Relaxed structures: Fm-3m SnTe(111) on P21/c Ba2Bi2O5(10-1)

4 cells of SnTe(111) on 1 of Ba2Bi2O5(10-1), with [11-2] along [010]; the film is strained by −2.8% and −3.8% in the plane and +4.0% along its normal. The learned potential PET-MAD placed the film on the substrate, for up to three pairs of terminations. DFT then relaxed up to 6 Å on each side of the interface, with the rest of the substrate held and the rest of the film rigid, and the same atoms of each slab alone.

The interface (16 Ba, 16 Bi, 40 O, 28 Sn and 28 Te atoms), relaxed in r2SCAN+rVV10:
128
Lattice="7.5427 0 0 0 8.6203 0 0 0 60.48" pbc="T T F"
Ba 0.66 6.762 6.873
O 1.459 0.677 6.989
Bi 2.479 2.457 7.102
O 2.978 6.426 7.391
O 0.318 3.999 7.492
O 4.264 1.748 7.966
Bi 4.588 5.367 8.026
Ba 6.76 1.452 8.224
O 5.864 7.023 8.207
O 1.994 2.577 9.235
Ba 3.182 8.35 9.188
Bi 0.833 4.322 9.535
O 0.628 8.157 9.696
O 3.927 5.553 10.025
O 6.839 3.179 10.337
Bi 6.623 7.065 10.511
O 5.502 0.195 10.792
Ba 4.309 2.9 10.765
O 1.77 4.078 11.83
Ba 0.582 1.342 11.871
Bi 2.849 5.858 12.103
O 3.107 1.109 12.254
O 0 7.272 12.589
O 4.436 4.816 12.924
Bi 4.694 0.066 13.076
O 5.773 1.847 13.348
Ba 6.961 4.582 13.307
Ba 3.19 3.003 14.411
O 2.001 5.739 14.37
Bi 0.923 7.52 14.642
O 0.665 2.77 14.794
O 3.771 0.313 15.129
O 6.878 6.477 15.464
Bi 6.62 1.727 15.616
Ba 4.353 6.244 15.847
O 5.541 3.508 15.888
O 1.77 7.401 16.91
Ba 0.582 4.665 16.951
Bi 2.849 0.561 17.182
O 3.107 4.432 17.334
O 0 1.975 17.669
O 4.436 8.138 18.004
Bi 4.694 3.389 18.156
O 5.773 5.169 18.428
Ba 6.961 7.905 18.387
O 2.001 0.442 19.45
Ba 3.19 6.326 19.491
Bi 0.923 2.222 19.722
O 0.665 6.093 19.874
O 3.771 3.636 20.209
O 6.878 1.179 20.544
Bi 6.62 5.05 20.696
Ba 4.355 0.914 20.927
O 5.605 6.848 20.974
Ba 0.642 7.981 21.939
O 1.641 2.166 22.057
Bi 2.876 3.87 22.267
O 3.204 7.828 22.625
O 0.054 5.268 22.792
O 4.355 2.631 22.925
Ba 6.81 2.613 23.533
Bi 4.811 6.773 23.451
O 6.203 8.394 23.721
O 2.438 4.21 24.607
Ba 2.941 1.026 24.679
Bi 0.956 5.664 24.734
O 4.309 7.322 25.44
O 0.448 1.381 25.561
O 5.071 1.869 25.721
O 7.179 4.324 25.658
Bi 6.133 0.132 26.01
Ba 4.604 4.363 26.432
Sn 0.849 2.928 26.919
Sn 1.543 6.883 27.852
Te 2.784 0.533 29.015
Te 6.384 2.567 29.039
Te 6.452 6.825 29.071
Te 2.797 4.791 29.381
Sn 0.248 0.459 30.83
Sn 0.124 4.692 30.904
Sn 3.936 6.994 31.111
Sn 3.996 2.587 31.28
Te 1.464 2.592 32.9
Te 5.25 4.801 32.924
Te 1.459 6.928 32.927
Te 5.329 0.478 32.965
Sn 2.747 0.472 34.815
Sn 6.519 2.627 34.815
Sn 2.747 4.782 34.815
Sn 6.519 6.937 34.815
Te 0.233 0.472 36.718
Te 4.004 2.627 36.718
Te 0.233 4.782 36.718
Te 4.004 6.937 36.718
Sn 5.261 0.472 38.621
Sn 1.49 2.627 38.621
Sn 5.261 4.782 38.621
Sn 1.49 6.937 38.621
Te 2.747 0.472 40.524
Te 6.519 2.627 40.524
Te 2.747 4.782 40.524
Te 6.519 6.937 40.524
Sn 0.233 0.472 42.427
Sn 4.004 2.627 42.427
Sn 0.233 4.782 42.427
Sn 4.004 6.937 42.427
Te 5.261 0.472 44.33
Te 1.49 2.627 44.33
Te 5.261 4.782 44.33
Te 1.49 6.937 44.33
Sn 2.747 0.472 46.233
Sn 6.519 2.627 46.233
Sn 2.747 4.782 46.233
Sn 6.519 6.937 46.233
Te 0.223 0.472 48.09
Te 0.223 4.783 48.09
Te 4.012 2.627 48.196
Te 4.012 6.937 48.196
Sn 5.335 0.469 49.893
Sn 5.335 4.779 49.893
Sn 1.554 2.635 50.235
Sn 1.554 6.945 50.235
Te 2.776 0.477 51.959
Te 2.776 4.787 51.959
Te 6.523 2.628 52.075
Te 6.523 6.938 52.075
Sn 0.345 0.473 53.563
Sn 0.345 4.784 53.563

The strained slab of Fm-3m SnTe(111) alone (28 Sn and 28 Te atoms), relaxed in r2SCAN+rVV10:
56
Lattice="7.5427 0 0 0 8.6203 0 0 0 40.32" pbc="T T F"
Sn 1.403 2.67 7.246
Sn 1.403 6.98 7.246
Te 2.813 0.515 8.684
Te 2.813 4.825 8.684
Te 6.452 2.67 8.756
Te 6.452 6.981 8.756
Sn 0.191 0.515 10.469
Sn 0.191 4.825 10.469
Sn 3.989 2.67 10.851
Sn 3.989 6.98 10.851
Te 5.311 0.515 12.522
Te 5.311 4.825 12.522
Te 1.486 2.67 12.593
Te 1.486 6.98 12.593
Sn 2.768 0.514 14.447
Sn 6.54 2.669 14.447
Sn 2.768 4.824 14.447
Sn 6.54 6.979 14.447
Te 0.254 0.514 16.35
Te 4.025 2.669 16.35
Te 0.254 4.824 16.35
Te 4.025 6.979 16.35
Sn 5.282 0.514 18.253
Sn 1.511 2.669 18.253
Sn 5.282 4.824 18.253
Sn 1.511 6.979 18.253
Te 2.768 0.514 20.157
Te 6.54 2.669 20.157
Te 2.768 4.824 20.157
Te 6.54 6.979 20.157
Sn 0.254 0.514 22.06
Sn 4.025 2.669 22.06
Sn 0.254 4.824 22.06
Sn 4.025 6.979 22.06
Te 5.282 0.514 23.963
Te 1.511 2.669 23.963
Te 5.282 4.824 23.963
Te 1.511 6.979 23.963
Sn 2.768 0.514 25.866
Sn 6.54 2.669 25.866
Sn 2.768 4.824 25.866
Sn 6.54 6.979 25.866
Te 0.244 0.515 27.723
Te 0.244 4.825 27.723
Te 4.033 2.669 27.829
Te 4.033 6.979 27.829
Sn 5.356 0.511 29.525
Sn 5.356 4.821 29.525
Sn 1.575 2.677 29.868
Sn 1.575 6.987 29.868
Te 2.797 0.519 31.592
Te 2.797 4.829 31.592
Te 6.544 2.67 31.708
Te 6.544 6.981 31.708
Sn 0.366 0.516 33.196
Sn 0.366 4.826 33.196
